Relaxed structures from a DFT study of an O vacancy near the interface of amorphous Al2O3 on amorphous InGa3Zn2O8

They can include metastable forms and reference structures, such as a clean host or a free molecule. Learned potentials proposed many of the starting structures, and made any amorphous part.

A periodic cell (Al104Ga60In20O315Zn40), relaxed in HSE06:
539
Lattice="11 11 0 -11 11 0 0 0 25.3497" pbc="T T T"
Ga -2.632 3.944 0.221
O -3.137 9.363 0.222
O 7.864 9.361 0.229
Ga -2.632 14.931 0.227
O 0.272 9.903 0.273
O 0.279 20.904 0.285
In 2.527 3.898 0.404
In 2.531 14.898 0.397
O -5.393 7.195 0.699
O 5.614 7.192 0.72
Zn -3.476 11.303 0.696
Zn 7.539 11.307 0.698
Zn -7.405 11.684 0.678
Zn 3.586 11.683 0.665
Ga -1.421 9.085 0.924
Ga -5.462 16.238 0.945
Ga 5.54 16.241 0.944
Ga -1.418 20.084 0.927
Ga 3.433 7.334 0.978
Ga 3.445 18.335 0.983
O -2.055 5.497 1.146
O 3.682 5.467 1.118
O -2.053 16.485 1.146
O 3.685 16.466 1.117
In -0.026 6.195 1.233
O 1.507 7.72 1.171
O -5.213 14.182 1.199
O 5.788 14.186 1.193
In -0.023 17.19 1.236
O 1.516 18.716 1.18
O -2.025 2.865 1.598
O -2.018 13.853 1.602
O 0.339 1.002 1.74
Zn -0.077 2.887 1.659
O -7.716 10.123 1.748
O 3.275 10.128 1.742
O 0.339 11.993 1.732
O -8.029 13.309 1.674
O 2.967 13.306 1.667
Zn -0.068 13.881 1.655
Zn -9.558 9.693 1.891
Zn 1.433 9.695 1.884
O -2.026 10.541 2.143
O 8.979 10.542 2.143
O -4.726 11.35 2.193
O 6.282 11.355 2.189
O 0.735 4.489 2.342
O -1.126 7.801 2.327
O 0.737 15.484 2.341
O -1.128 18.796 2.324
Ga -4.959 13.095 2.617
Ga 6.044 13.099 2.61
O 3.924 7.822 2.744
O -5.015 5.517 2.78
Zn -2.697 6.417 2.77
O -7.068 7.817 2.753
O -5.016 16.512 2.781
Zn -2.698 17.408 2.771
O -3.756 8.003 3.101
O 7.246 7.999 3.103
Ga -0.716 11.389 3.128
Ga 10.286 11.388 3.134
Zn -2.326 3.676 3.278
Ga -5.389 7.291 3.323
Ga 5.608 7.291 3.301
Zn -2.317 14.661 3.285
Ga -7.149 9.883 3.458
Ga 3.844 9.886 3.452
In -3.715 10.009 3.472
In 7.284 10.007 3.467
Ga -8.178 13.024 3.456
Ga 2.823 13.024 3.451
O 0.369 9.845 3.59
O 0.373 20.843 3.59
O 0.948 6.74 3.892
O -3.724 13.435 3.944
O 7.276 13.446 3.939
O -6.35 13.543 3.859
O 4.65 13.546 3.851
Zn -6.227 15.578 3.907
Zn 4.77 15.582 3.904
O 0.947 17.735 3.886
Ga -0.293 8.087 3.963
Ga -0.292 19.084 3.955
Ga 1.256 4.83 4.076
O -8.131 11.363 4.138
O 2.863 11.365 4.136
Ga 1.257 15.825 4.075
O -1.001 1.835 4.287
O -2.316 5.241 4.308
Zn 2.805 7.141 4.289
O -1.003 12.83 4.287
O -2.316 16.23 4.307
Zn 2.799 18.14 4.293
O -5.581 9.752 4.391
O 5.414 9.759 4.38
O 1.755 2.962 4.573
O 1.758 13.962 4.569
O 3.098 5.213 4.662
O 3.098 16.215 4.663
O -8.044 8.92 5.013
O 2.952 8.923 5.009
O -2.39 10.666 4.962
O 8.613 10.672 4.952
O -5.865 7.213 5.148
O 5.125 7.217 5.131
Zn -9.401 10.342 5.114
Zn 1.594 10.341 5.115
Ga -2.702 12.509 5.219
Ga 8.298 12.516 5.212
O -0.968 8.025 5.639
Ga -5.528 13.451 5.565
Ga 5.472 13.456 5.558
O -5.104 15.256 5.62
O 5.898 15.261 5.619
O -0.981 19.02 5.621
O 0.518 4.704 5.817
O 0.515 15.699 5.815
Zn -0.309 2.917 5.865
Zn -0.313 13.915 5.869
Ga -6.391 8.842 5.965
Ga 4.61 8.849 5.953
O -4.366 12.156 6.128
O 6.634 12.158 6.114
In -3.202 4.979 6.209
In -3.203 15.973 6.21
Zn 4.796 5.867 6.408
Zn 4.796 16.859 6.421
O -2.255 2.853 6.502
In 2.435 3.865 6.511
O -2.254 13.847 6.504
In 2.43 14.866 6.512
Zn -0.256 6.338 6.595
Zn -0.263 17.341 6.582
In -1.895 9.566 6.714
In 9.103 9.566 6.697
O 0.586 10.295 6.706
O -6.964 13.44 6.737
O 4.036 13.445 6.73
O 0.59 21.3 6.702
O -6.467 10.429 6.988
O 4.534 10.437 6.979
O -3.914 9.168 7.241
O 7.084 9.174 7.226
O 0.953 2.487 7.45
Ga -4.7 10.811 7.386
Ga 6.301 10.818 7.377
O 0.949 13.478 7.45
O -1.821 5.721 7.468
O 1.317 7.063 7.501
O -1.818 16.714 7.467
O 1.331 18.064 7.455
O -4.7 17.009 7.646
O 3.62 5.087 7.729
O -4.698 6.004 7.659
O 3.613 16.085 7.736
O -6.781 8.034 7.775
O 4.218 8.041 7.764
Ga 0.853 8.758 7.794
Zn -9.515 11.614 7.768
Zn 1.494 11.61 7.764
Ga 0.862 19.753 7.775
O -2.151 11.253 8.098
O 8.854 11.255 8.092
Ga -6.571 12.914 8.447
Ga 4.431 12.921 8.439
O -0.891 19.807 8.429
O -0.89 8.856 8.486
In -2.97 13.207 8.492
In 8.036 13.221 8.488
Zn 2.874 6.697 8.709
Ga -7.145 9.769 8.659
Ga 3.861 9.776 8.651
O -4.891 12.157 8.707
O 6.116 12.169 8.692
Zn 2.861 17.694 8.694
In -4.829 7.816 8.785
In 6.166 7.819 8.768
O -8.962 9.495 8.931
O 2.046 9.504 8.927
O -7.863 11.723 8.875
O 3.143 11.729 8.872
Ga -5.569 15.827 8.933
O -3.892 14.984 9.047
Ga 5.447 15.827 8.954
O -3.877 3.992 9.075
Ga 0.369 2.753 9.221
Zn -2.223 5.143 9.245
Ga 0.361 13.732 9.222
Zn -2.229 16.114 9.235
O -1.35 3.226 9.538
O -1.358 14.21 9.539
O -5.532 9.691 9.632
O 5.476 9.702 9.618
O 4.48 14.294 9.648
O 0.256 0.881 9.695
O 0.253 11.868 9.703
O -6.526 14.292 9.65
Ga -1.413 10.942 9.803
Ga 9.583 10.973 9.798
O 1.601 3.957 9.864
Ga -1.499 7.915 9.936
O 1.599 14.94 9.855
Ga -1.514 18.891 9.876
O -6.129 6.291 9.975
O 4.843 6.292 9.952
O -3.215 7.304 9.972
O -3.23 18.293 9.953
O -0.917 6.245 10.366
Zn -9.073 11.043 10.362
Zn 1.932 11.037 10.359
O -0.937 17.23 10.357
Zn -4.725 11.241 10.575
Zn 6.284 11.254 10.56
O -2.793 12.012 10.574
O 8.21 12.037 10.568
O 2.117 17.89 10.63
O 2.141 6.903 10.675
Ga 3.075 3.341 10.838
Ga 3.08 14.338 10.835
O -1.223 20.471 10.935
O -1.216 9.48 11.005
In 0.735 5.409 11.219
In 0.72 16.384 11.184
O -8.026 9.802 11.357
O 2.984 9.797 11.352
O -8.56 12.74 11.523
O 2.442 12.738 11.514
In -1.847 2.636 11.675
In -1.852 13.59 11.689
Zn -3.195 17.301 11.73
Zn -3.18 6.332 11.755
Ga 4.393 6.368 11.751
Ga 4.429 17.359 11.772
Ga 2.196 8.289 11.932
Ga 2.201 19.268 11.882
O 3.573 15.651 12.046
O -0.025 3.579 12.074
O -2.823 4.472 12.147
O 3.557 4.654 12.05
O -5.688 12.009 12.089
O 5.322 12.03 12.069
O -0.027 14.528 12.062
O -2.82 15.445 12.138
O -4.94 6.929 12.424
O 6.045 6.909 12.394
Zn 3.683 11.152 12.538
Zn -7.336 11.143 12.562
O -0.708 1.105 12.793
Ga 1.074 1.543 12.807
O -0.706 12.053 12.828
Ga 1.072 12.524 12.798
Ga -1.159 20.074 12.767
Ga -1.151 9.111 12.866
O -2.529 18.845 12.925
O 0.616 19.303 12.949
O 3.49 7.467 13.005
O -2.513 7.859 12.976
O 0.622 8.332 13.013
O 3.479 18.456 12.992
O 0.663 5.66 13.321
O 0.692 16.616 13.276
Ga -4.81 12.847 13.43
Ga 6.19 12.87 13.413
Ga 6.715 8.239 13.519
O -9.053 11.056 13.541
O 1.98 11.054 13.521
Ga -4.269 8.248 13.565
O -2.966 13.098 13.623
O 8.032 13.118 13.61
O -5.003 14.656 13.701
O 5.994 14.674 13.703
Al -3.176 4.106 13.838
Al 0.141 4.074 13.843
Zn 4.126 4.138 13.785
O -4.44 10.04 13.816
O 6.557 10.03 13.78
Al 0.147 15.045 13.826
Al -3.171 15.081 13.831
Zn 4.117 15.142 13.789
O 1.369 2.81 14.046
O 1.372 13.785 14.042
Al 0.726 18.041 14.231
Al 0.715 7.074 14.305
O 9.716 10.043 14.321
O -1.284 10.025 14.459
Ga 9.44 11.973 14.544
O -1.471 4.038 14.601
Ga -1.549 11.943 14.59
O -1.461 15.024 14.589
O -3.502 5.621 14.804
Al -7.264 7.501 14.839
Al 3.755 7.5 14.842
O -3.491 16.6 14.792
O 4.217 5.707 15.034
O 4.205 16.711 15.04
O -5.233 7.621 15.115
O 5.795 7.61 15.095
O -7.646 9.302 15.114
O 3.406 9.306 15.102
O -5.474 12.363 15.142
O 5.534 12.362 15.121
Al -9.005 10.479 15.18
Al 2.043 10.476 15.155
O -0.677 18.284 15.226
O 2.107 6.815 15.296
Al -4.515 10.847 15.35
Al 6.496 10.843 15.312
O 2.084 17.809 15.273
O -0.659 7.288 15.353
O 3.32 3.436 15.526
O 3.318 14.436 15.525
Al -5.117 5.799 15.646
Al -5.105 16.79 15.629
Al -2.224 6.501 15.749
Al -2.209 17.487 15.719
O -0.443 1.917 15.849
Al 1.492 2.521 15.826
Al 1.508 13.514 15.821
Al -1.055 20.003 15.755
O 0.845 4.299 15.898
Al 2.551 5.134 15.871
O -2.92 11.385 15.925
O 8.101 11.365 15.888
O -0.428 12.913 15.882
O 0.838 15.294 15.874
Al 2.537 16.134 15.867
Al -1.022 9.002 15.964
O 0.716 9.657 16.041
O -2.711 8.227 16.105
O -8.696 11.96 16.067
O 2.333 11.959 16.055
O -2.685 19.227 16.072
O 0.619 20.682 16.093
Al -6.173 13.711 16.184
Al 4.829 13.703 16.172
Al -1.145 3.566 16.384
Al -1.116 14.584 16.378
O -5.249 9.803 16.54
O 5.782 9.802 16.515
O -5.133 15.134 16.498
O 5.86 15.131 16.494
Al 6.641 8.22 16.729
Al -6.915 9.357 16.75
Al 4.118 9.359 16.742
Al -4.378 8.224 16.755
O -1.965 5.181 16.939
O -1.928 16.201 16.929
O -2.836 2.857 16.968
O -6.943 7.645 17.017
O 4.105 7.645 17.01
O -2.818 13.89 16.964
O -4.266 6.387 17.186
O -4.23 17.381 17.165
Al -3.618 4.406 17.373
Al -3.6 15.436 17.36
Al -2.945 12.229 17.485
Al 8.082 12.183 17.476
O 2.652 5.307 17.615
O -8.073 10.203 17.647
O 2.965 10.202 17.647
O 2.625 16.311 17.611
O 4.404 12.949 17.665
O -6.611 12.955 17.674
O 1.621 2.581 17.781
Al 1.214 9.632 17.769
O 1.638 13.581 17.772
Al 1.188 20.653 17.819
Al -8.242 12.045 17.931
Al 2.778 12.035 17.915
Al 2.938 6.98 18.148
O -0.726 9.133 18.098
O -0.598 3.479 18.202
O 1.482 7.967 18.236
O -0.569 14.498 18.203
Al 2.894 17.982 18.154
O 1.423 18.976 18.232
Al 1.271 4.345 18.34
O -4.371 11.629 18.336
O 6.637 11.615 18.323
Al 1.268 15.347 18.367
O -4.082 8.543 18.483
O 6.932 8.537 18.454
O -1.533 11.841 18.479
O 9.473 11.791 18.49
Al 0.029 12.821 18.528
Al -0.001 1.815 18.567
O 0.205 5.742 18.589
O -10.007 11.244 18.613
O 0.995 11.224 18.577
O 0.221 16.755 18.658
Al -3.668 6.839 18.937
Al -3.66 17.844 18.928
Al -1.449 5.073 18.954
Al -0.162 7.448 18.954
Al -1.436 16.079 18.973
Al -0.174 18.47 19.04
O -3.406 4.794 19.088
O -1.92 6.878 19.078
O -3.388 15.799 19.082
O -1.915 17.887 19.088
Al -5.77 12.56 19.217
Al 5.244 12.556 19.207
Al 9.605 10.155 19.341
Al -1.438 10.273 19.336
Al -4.535 10.07 19.41
Al 6.495 10.07 19.38
O -6.208 9.376 19.638
O 4.834 9.365 19.651
O -7.504 11.944 19.673
O 3.5 11.942 19.665
O 3.555 6.809 19.771
O 3.526 17.814 19.773
O 1.973 4.264 20.071
O -4.962 6.447 20.094
O 6.054 6.448 20.087
O -4.943 13.924 20.133
O 6.06 13.918 20.13
O 1.986 15.251 20.081
O -2.93 10.106 20.214
O 8.068 10.069 20.224
O 0.581 12.91 20.242
O 0.566 1.924 20.27
Al -9.95 11.173 20.513
Al 1.092 11.162 20.468
Al -4.765 15.71 20.527
Al 6.232 15.707 20.528
Al 5.009 7.845 20.636
Al -6.008 7.852 20.619
O -8.834 9.755 20.605
O 2.205 9.752 20.588
O -5.181 11.476 20.627
O 5.821 11.473 20.62
O -1.128 4.715 20.678
O 0.277 7.51 20.672
Al -7.155 10.474 20.677
Al 3.884 10.479 20.669
O -1.132 15.711 20.698
O 0.276 18.491 20.747
Al 3.033 5.511 20.818
O -0.454 10.337 20.762
Al 3.036 16.506 20.829
O -0.506 21.397 20.839
Al 1.41 14.034 21.25
Al 1.404 3.056 21.254
O 4.458 4.613 21.392
O 4.461 15.603 21.389
Al 0.133 5.841 21.53
Al 1.822 8.16 21.526
Al -4.335 12.829 21.481
Al 6.672 12.825 21.477
O -4.655 8.632 21.557
O 6.346 8.587 21.622
Al 0.149 16.811 21.57
Al 1.815 19.16 21.563
O 1.889 6.265 21.92
O -7.317 8.221 21.877
O 3.686 8.203 21.879
Al -3.291 9.596 21.876
Al 7.713 9.571 21.883
O -3.726 4.888 22.031
O -2.662 13.359 21.974
O 8.342 13.358 21.983
O -3.733 15.89 22.037
O 1.909 17.251 21.952
Al -2.04 4.224 22.147
Al -2.052 15.219 22.155
O -9.896 11.424 22.303
O 1.104 11.414 22.263
O 2.784 13.445 22.254
O -8.223 13.466 22.261
O 0.504 4.005 22.397
O 0.52 14.988 22.399
O -6.997 10.946 22.478
O 4.013 10.933 22.475
Al -0.278 10.19 22.58
Al -0.289 21.194 22.621
O -1.809 9.072 22.706
Al -6.774 14.4 22.661
Al 4.228 14.387 22.655
O -1.812 20.053 22.736
O -1.129 6.052 22.762
O -3.798 11.114 22.844
O 7.203 11.101 22.847
O -5.289 13.459 22.845
O 5.716 13.454 22.841
O -1.122 17.018 22.803
O 0.906 8.84 23.03
Al 2.577 11.819 23.036
Al -8.422 11.841 23.054
O 0.911 19.848 23.057
Al -4.344 5.78 23.438
O -5.91 6.415 23.41
O 5.081 6.402 23.444
Al -4.35 16.777 23.448
Al -1.67 7.491 23.537
Al -6.707 7.928 23.477
Al 4.296 7.925 23.479
Al -5.53 10.822 23.506
Al 5.474 10.811 23.513
Al -2.467 12.378 23.464
Al 8.523 12.359 23.461
Al -1.669 18.472 23.556
O -1.676 3.794 23.944
O -0.966 11.488 23.862
O 10.025 11.485 23.894
O -1.678 14.752 23.943
O -3.342 7.127 24.02
O -3.34 18.112 24.042
Al 0.089 3.982 24.069
O -5.529 9.158 24.121
O 5.463 9.154 24.146
Al 0.086 14.973 24.068
O -6.886 14.488 24.42
O 4.116 14.488 24.413
O -8.031 8.034 24.637
O 2.962 8.034 24.631
O -8.842 11.569 24.707
O 2.151 11.552 24.686
O -4.302 4.602 24.828
Al 1.127 8.401 24.773
Al -5.232 13.593 24.768
Al 5.768 13.589 24.764
O -4.303 15.589 24.831
Al 1.133 19.401 24.79
O -5.825 11.864 24.897
O 5.172 11.864 24.895
O -3.418 12.909 24.869
O 7.583 12.911 24.864
O 0.973 5.161 25.013
O -0.66 7.715 24.982
Al -4.349 8.199 25.047
O 0.969 16.152 25.013
O -0.653 18.71 24.994
O 0.564 2.607 25.07
Al 6.652 8.195 25.059
O 0.567 13.598 25.066
Al 0.445 0.763 25.227
Al 0.442 11.757 25.214
